Relaxed structures from a DFT study of Ta(NH2)F5 adsorbed on N-terminated ε-TaN(10-11)

They can include metastable forms and reference structures, such as a clean host or a free molecule. Learned potentials proposed many of the starting structures, and made any amorphous part.

A slab (F5H2N49Ta49), relaxed in rev-vdW-DF2 with the first 56 atoms held:
105
Lattice="10.7408 0 0 0 10.4199 0 0 0 25" pbc="T T F"
N 3.712 1.023 6
N 9.083 3.628 6
N 3.712 6.233 6
N 9.083 8.838 6
Ta 5.541 0 6.553
Ta 0.17 2.605 6.553
Ta 5.541 5.21 6.553
Ta 0.17 7.815 6.553
Ta 2.224 0 6.961
N 7.594 0.559 6.961
Ta 7.594 2.605 6.961
N 2.224 3.164 6.961
Ta 2.224 5.21 6.961
N 7.594 5.769 6.961
Ta 7.594 7.815 6.961
N 2.224 8.374 6.961
Ta 9.648 0 7.369
Ta 4.277 2.605 7.369
Ta 9.648 5.21 7.369
Ta 4.277 7.815 7.369
N 0.735 1.023 7.922
N 6.106 3.628 7.922
N 0.735 6.233 7.922
N 6.106 8.838 7.922
N 5.292 1.023 8.447
N 10.662 3.628 8.447
N 5.292 6.233 8.447
N 10.662 8.838 8.447
Ta 7.12 0 9
Ta 1.75 2.605 9
Ta 7.12 5.21 9
Ta 1.75 7.815 9
Ta 3.803 0 9.408
N 9.174 0.559 9.408
Ta 9.174 2.605 9.408
N 3.803 3.164 9.408
Ta 3.803 5.21 9.408
N 9.174 5.769 9.408
Ta 9.174 7.815 9.408
N 3.803 8.374 9.408
Ta 0.486 0 9.816
Ta 5.857 2.605 9.816
Ta 0.486 5.21 9.816
Ta 5.857 7.815 9.816
N 2.315 1.023 10.369
N 7.685 3.628 10.369
N 2.315 6.233 10.369
N 7.685 8.838 10.369
N 6.872 1.023 10.894
N 1.501 3.628 10.894
N 6.872 6.233 10.894
N 1.501 8.838 10.894
Ta 8.7 0 11.447
Ta 3.33 2.605 11.447
Ta 8.7 5.21 11.447
Ta 3.33 7.815 11.447
Ta 5.382 5.204 11.848
N 0.011 5.763 11.837
Ta 5.396 10.401 11.848
N 0.008 0.56 11.856
Ta 0.016 2.605 11.872
N 5.378 3.161 11.854
Ta 0.023 7.804 11.854
N 5.387 8.358 11.862
Ta 2.069 0.008 12.261
Ta 7.441 2.613 12.26
Ta 2.066 5.202 12.261
Ta 7.435 7.801 12.279
N 3.912 1.015 12.784
N 9.267 3.644 12.809
N 3.896 6.23 12.796
N 9.268 8.837 12.798
N 8.411 1.001 13.328
N 3.05 8.833 13.317
N 3.036 3.585 13.359
N 8.423 6.187 13.453
Ta 10.372 5.218 13.849
Ta 10.343 0.02 13.931
Ta 4.973 2.619 13.925
Ta 4.968 7.824 13.933
Ta 1.54 7.828 14.248
N 1.643 0.619 14.311
Ta 1.47 2.608 14.275
N 6.981 3.169 14.283
Ta 6.818 5.18 14.342
N 1.615 5.794 14.301
N 6.998 8.4 14.326
Ta 6.865 10.409 14.266
Ta 3.725 0.039 14.596
Ta 9.037 2.532 14.643
Ta 3.7 5.253 14.606
Ta 9.07 7.923 14.617
N 0.055 8.807 15.127
N 5.375 0.972 15.156
N 5.331 6.195 15.184
N 10.677 3.651 15.275
F 9.938 6.272 15.757
F 7.995 4.954 16.186
N 8.624 2.611 16.778
H 7.63 2.765 16.978
Ta 9.932 4.359 17.105
H 8.944 1.796 17.309
F 0.918 5.115 17.341
F 9.168 5.562 18.339
F 10.549 3.124 18.377

A slab (F5H2N49Ta49), relaxed in rev-vdW-DF2 with the first 56 atoms held:
105
Lattice="10.7408 0 0 0 10.4199 0 0 0 25" pbc="T T F"
N 3.712 1.023 6
N 9.083 3.628 6
N 3.712 6.233 6
N 9.083 8.838 6
Ta 5.541 0 6.553
Ta 0.17 2.605 6.553
Ta 5.541 5.21 6.553
Ta 0.17 7.815 6.553
Ta 2.224 0 6.961
N 7.594 0.559 6.961
Ta 7.594 2.605 6.961
N 2.224 3.164 6.961
Ta 2.224 5.21 6.961
N 7.594 5.769 6.961
Ta 7.594 7.815 6.961
N 2.224 8.374 6.961
Ta 9.648 0 7.369
Ta 4.277 2.605 7.369
Ta 9.648 5.21 7.369
Ta 4.277 7.815 7.369
N 0.735 1.023 7.922
N 6.106 3.628 7.922
N 0.735 6.233 7.922
N 6.106 8.838 7.922
N 5.292 1.023 8.447
N 10.662 3.628 8.447
N 5.292 6.233 8.447
N 10.662 8.838 8.447
Ta 7.12 0 9
Ta 1.75 2.605 9
Ta 7.12 5.21 9
Ta 1.75 7.815 9
Ta 3.803 0 9.408
N 9.174 0.559 9.408
Ta 9.174 2.605 9.408
N 3.803 3.164 9.408
Ta 3.803 5.21 9.408
N 9.174 5.769 9.408
Ta 9.174 7.815 9.408
N 3.803 8.374 9.408
Ta 0.486 0 9.816
Ta 5.857 2.605 9.816
Ta 0.486 5.21 9.816
Ta 5.857 7.815 9.816
N 2.315 1.023 10.369
N 7.685 3.628 10.369
N 2.315 6.233 10.369
N 7.685 8.838 10.369
N 6.872 1.023 10.894
N 1.501 3.628 10.894
N 6.872 6.233 10.894
N 1.501 8.838 10.894
Ta 8.7 0 11.447
Ta 3.33 2.605 11.447
Ta 8.7 5.21 11.447
Ta 3.33 7.815 11.447
Ta 0.024 2.586 11.848
Ta 0.011 7.809 11.841
N 5.378 8.364 11.842
N 0.015 0.545 11.86
N 5.38 3.162 11.853
Ta 5.391 5.205 11.864
N 0.007 5.769 11.855
Ta 5.393 10.406 11.853
Ta 7.44 2.611 12.26
Ta 2.066 5.217 12.26
Ta 7.435 7.809 12.266
Ta 2.062 10.409 12.276
N 3.898 1.024 12.792
N 9.28 3.621 12.784
N 3.903 6.236 12.806
N 9.271 8.833 12.799
N 8.422 1.016 13.32
N 3.047 3.611 13.33
N 8.407 6.197 13.354
N 3.047 8.794 13.447
Ta 10.348 0.001 13.936
Ta 4.978 2.618 13.924
Ta 10.338 5.223 13.927
Ta 4.988 7.808 13.863
Ta 6.908 0.008 14.246
N 1.625 0.591 14.325
Ta 1.497 2.605 14.264
N 7.009 3.217 14.312
Ta 6.854 5.21 14.28
N 1.613 5.762 14.292
N 6.985 8.4 14.309
Ta 1.5 7.77 14.385
Ta 3.691 0.112 14.606
Ta 9.09 2.649 14.597
Ta 3.676 5.171 14.626
Ta 9.082 7.864 14.611
N 5.421 0.984 15.123
N 0.002 3.573 15.153
N 10.7 8.806 15.195
N 5.347 6.235 15.287
F 4.491 8.863 15.749
N 2.377 7.619 16.511
F 3.316 5.26 16.637
H 1.76 6.885 16.888
H 2.126 8.458 17.048
Ta 4.486 7.031 17.09
F 6.238 7.74 17.282
F 4.038 8.39 18.35
F 4.835 5.825 18.461

A slab (F5H2N49Ta49), relaxed in rev-vdW-DF2 with the first 56 atoms held:
105
Lattice="10.7408 0 0 0 10.4199 0 0 0 25" pbc="T T F"
N 3.712 1.023 6
N 9.083 3.628 6
N 3.712 6.233 6
N 9.083 8.838 6
Ta 5.541 0 6.553
Ta 0.17 2.605 6.553
Ta 5.541 5.21 6.553
Ta 0.17 7.815 6.553
Ta 2.224 0 6.961
N 7.594 0.559 6.961
Ta 7.594 2.605 6.961
N 2.224 3.164 6.961
Ta 2.224 5.21 6.961
N 7.594 5.769 6.961
Ta 7.594 7.815 6.961
N 2.224 8.374 6.961
Ta 9.648 0 7.369
Ta 4.277 2.605 7.369
Ta 9.648 5.21 7.369
Ta 4.277 7.815 7.369
N 0.735 1.023 7.922
N 6.106 3.628 7.922
N 0.735 6.233 7.922
N 6.106 8.838 7.922
N 5.292 1.023 8.447
N 10.662 3.628 8.447
N 5.292 6.233 8.447
N 10.662 8.838 8.447
Ta 7.12 0 9
Ta 1.75 2.605 9
Ta 7.12 5.21 9
Ta 1.75 7.815 9
Ta 3.803 0 9.408
N 9.174 0.559 9.408
Ta 9.174 2.605 9.408
N 3.803 3.164 9.408
Ta 3.803 5.21 9.408
N 9.174 5.769 9.408
Ta 9.174 7.815 9.408
N 3.803 8.374 9.408
Ta 0.486 0 9.816
Ta 5.857 2.605 9.816
Ta 0.486 5.21 9.816
Ta 5.857 7.815 9.816
N 2.315 1.023 10.369
N 7.685 3.628 10.369
N 2.315 6.233 10.369
N 7.685 8.838 10.369
N 6.872 1.023 10.894
N 1.501 3.628 10.894
N 6.872 6.233 10.894
N 1.501 8.838 10.894
Ta 8.7 0 11.447
Ta 3.33 2.605 11.447
Ta 8.7 5.21 11.447
Ta 3.33 7.815 11.447
Ta 0.026 2.577 11.84
Ta 5.386 5.203 11.843
N 0.005 5.767 11.849
N 5.389 8.373 11.848
Ta 5.39 10.414 11.848
N 0.005 0.535 11.859
N 5.391 3.164 11.859
Ta 0.008 7.811 11.86
Ta 7.457 2.603 12.266
Ta 2.067 5.208 12.259
Ta 7.448 7.812 12.28
Ta 2.062 10.415 12.257
N 3.899 1.024 12.794
N 9.295 3.609 12.805
N 3.907 6.233 12.785
N 9.245 8.829 12.814
N 3.053 3.612 13.33
N 3.043 8.825 13.319
N 8.442 1.017 13.381
N 8.429 6.199 13.387
Ta 4.98 2.63 13.926
Ta 10.368 5.144 13.89
Ta 4.971 7.84 13.92
Ta 10.337 10.366 13.938
Ta 1.522 2.55 14.23
Ta 1.493 7.827 14.244
Ta 6.857 0.016 14.254
N 1.614 0.535 14.316
N 6.992 3.173 14.251
N 1.632 5.814 14.289
N 6.966 8.43 14.293
Ta 6.91 5.2 14.392
Ta 3.715 0.035 14.593
Ta 3.724 5.282 14.603
Ta 9.045 2.657 14.729
Ta 8.946 7.786 14.751
N 0.08 3.53 15.087
N 10.726 8.736 15.141
N 5.36 0.972 15.15
N 5.313 6.265 15.154
F 10.086 6.157 15.758
F 6.695 4.563 16.482
F 8.658 3.058 16.689
N 8.374 7.506 16.881
Ta 8.459 5.34 16.95
H 7.426 7.821 17.118
H 9.011 7.97 17.546
F 10.072 4.968 17.856
F 7.511 5.555 18.568

A slab (F5H2N49Ta49), relaxed in rev-vdW-DF2 with the first 56 atoms held:
105
Lattice="10.7408 0 0 0 10.4199 0 0 0 25" pbc="T T F"
N 3.712 1.023 6
N 9.083 3.628 6
N 3.712 6.233 6
N 9.083 8.838 6
Ta 5.541 0 6.553
Ta 0.17 2.605 6.553
Ta 5.541 5.21 6.553
Ta 0.17 7.815 6.553
Ta 2.224 0 6.961
N 7.594 0.559 6.961
Ta 7.594 2.605 6.961
N 2.224 3.164 6.961
Ta 2.224 5.21 6.961
N 7.594 5.769 6.961
Ta 7.594 7.815 6.961
N 2.224 8.374 6.961
Ta 9.648 0 7.369
Ta 4.277 2.605 7.369
Ta 9.648 5.21 7.369
Ta 4.277 7.815 7.369
N 0.735 1.023 7.922
N 6.106 3.628 7.922
N 0.735 6.233 7.922
N 6.106 8.838 7.922
N 5.292 1.023 8.447
N 10.662 3.628 8.447
N 5.292 6.233 8.447
N 10.662 8.838 8.447
Ta 7.12 0 9
Ta 1.75 2.605 9
Ta 7.12 5.21 9
Ta 1.75 7.815 9
Ta 3.803 0 9.408
N 9.174 0.559 9.408
Ta 9.174 2.605 9.408
N 3.803 3.164 9.408
Ta 3.803 5.21 9.408
N 9.174 5.769 9.408
Ta 9.174 7.815 9.408
N 3.803 8.374 9.408
Ta 0.486 0 9.816
Ta 5.857 2.605 9.816
Ta 0.486 5.21 9.816
Ta 5.857 7.815 9.816
N 2.315 1.023 10.369
N 7.685 3.628 10.369
N 2.315 6.233 10.369
N 7.685 8.838 10.369
N 6.872 1.023 10.894
N 1.501 3.628 10.894
N 6.872 6.233 10.894
N 1.501 8.838 10.894
Ta 8.7 0 11.447
Ta 3.33 2.605 11.447
Ta 8.7 5.21 11.447
Ta 3.33 7.815 11.447
Ta 0.005 2.6 11.837
Ta 0.028 7.798 11.845
N 0.012 0.562 11.854
N 5.367 3.162 11.86
Ta 5.389 5.198 11.855
N 0.019 5.756 11.855
N 5.379 8.364 11.852
Ta 5.396 10.407 11.861
Ta 2.075 0.013 12.271
Ta 7.419 2.607 12.266
Ta 2.065 5.2 12.278
Ta 7.444 7.811 12.251
N 3.925 1.021 12.822
N 9.256 3.625 12.789
N 3.896 6.23 12.795
N 9.286 8.832 12.78
N 8.431 1 13.324
N 8.434 6.226 13.309
N 3.05 8.836 13.348
N 3.018 3.576 13.445
Ta 10.343 0.015 13.928
Ta 4.969 2.619 13.921
Ta 10.345 5.219 13.931
Ta 4.969 7.814 13.926
Ta 6.909 5.239 14.239
Ta 6.95 10.348 14.228
N 1.626 0.577 14.314
N 6.977 3.214 14.32
N 1.625 5.803 14.325
Ta 1.5 7.819 14.265
N 7.011 8.362 14.307
Ta 1.456 2.578 14.415
Ta 9.054 2.659 14.602
Ta 3.686 5.285 14.624
Ta 9.096 7.86 14.592
Ta 3.687 10.403 14.646
N 5.417 6.191 15.132
N 5.489 0.963 15.207
N 10.616 3.637 15.178
N 0.01 8.785 15.151
N 4.49 3.587 15.937
F 2.042 2.772 16.296
H 3.581 3.44 16.428
H 5.135 4.153 16.504
F 3.538 0.254 16.71
Ta 5.222 1.517 17.07
F 6.738 2.582 17.394
F 5.927 0.079 18.027
F 4.019 2.282 18.313

A slab (F5H2N49Ta49), relaxed in rev-vdW-DF2 with the first 56 atoms held:
105
Lattice="10.7408 0 0 0 10.4199 0 0 0 25" pbc="T T F"
N 3.712 1.023 6
N 9.083 3.628 6
N 3.712 6.233 6
N 9.083 8.838 6
Ta 5.541 0 6.553
Ta 0.17 2.605 6.553
Ta 5.541 5.21 6.553
Ta 0.17 7.815 6.553
Ta 2.224 0 6.961
N 7.594 0.559 6.961
Ta 7.594 2.605 6.961
N 2.224 3.164 6.961
Ta 2.224 5.21 6.961
N 7.594 5.769 6.961
Ta 7.594 7.815 6.961
N 2.224 8.374 6.961
Ta 9.648 0 7.369
Ta 4.277 2.605 7.369
Ta 9.648 5.21 7.369
Ta 4.277 7.815 7.369
N 0.735 1.023 7.922
N 6.106 3.628 7.922
N 0.735 6.233 7.922
N 6.106 8.838 7.922
N 5.292 1.023 8.447
N 10.662 3.628 8.447
N 5.292 6.233 8.447
N 10.662 8.838 8.447
Ta 7.12 0 9
Ta 1.75 2.605 9
Ta 7.12 5.21 9
Ta 1.75 7.815 9
Ta 3.803 0 9.408
N 9.174 0.559 9.408
Ta 9.174 2.605 9.408
N 3.803 3.164 9.408
Ta 3.803 5.21 9.408
N 9.174 5.769 9.408
Ta 9.174 7.815 9.408
N 3.803 8.374 9.408
Ta 0.486 0 9.816
Ta 5.857 2.605 9.816
Ta 0.486 5.21 9.816
Ta 5.857 7.815 9.816
N 2.315 1.023 10.369
N 7.685 3.628 10.369
N 2.315 6.233 10.369
N 7.685 8.838 10.369
N 6.872 1.023 10.894
N 1.501 3.628 10.894
N 6.872 6.233 10.894
N 1.501 8.838 10.894
Ta 8.7 0 11.447
Ta 3.33 2.605 11.447
Ta 8.7 5.21 11.447
Ta 3.33 7.815 11.447
Ta 0.026 2.586 11.849
N 5.38 3.164 11.838
Ta 5.391 5.205 11.846
N 0.013 5.753 11.833
N 0.01 0.546 11.861
Ta 0.015 7.798 11.853
N 5.387 8.364 11.862
Ta 5.4 10.403 11.865
Ta 2.059 0.009 12.256
Ta 7.441 2.6 12.264
Ta 2.071 5.204 12.259
Ta 7.436 7.799 12.314
N 3.9 1.032 12.779
N 9.278 3.613 12.785
N 3.903 6.248 12.789
N 9.263 8.831 12.828
N 8.383 0.984 13.335
N 3.068 3.632 13.335
N 8.449 6.177 13.365
N 3.029 8.833 13.368
Ta 10.347 0.015 13.93
Ta 4.97 2.629 13.916
Ta 10.382 5.202 13.892
Ta 4.905 7.834 13.891
Ta 1.476 7.76 14.214
N 1.62 0.621 14.3
Ta 1.517 2.634 14.265
N 7.02 3.184 14.304
Ta 6.862 5.149 14.268
N 1.653 5.749 14.324
Ta 6.9 0.013 14.383
N 6.957 8.346 14.411
Ta 3.655 0.131 14.604
Ta 9.118 2.602 14.587
Ta 3.753 5.259 14.585
Ta 9.141 7.814 14.714
N 5.356 1.04 15.12
N 0.075 8.801 15.125
N -0.001 3.585 15.158
N 5.391 6.29 15.351
F 4.185 8.893 15.698
F 7.936 6.036 15.859
F 6.591 9.615 16.512
Ta 6.477 7.573 16.598
N 8.566 8.11 16.815
H 8.739 9.066 17.134
H 9.076 7.461 17.426
F 5.127 8.06 17.807
F 6.843 6.336 17.991
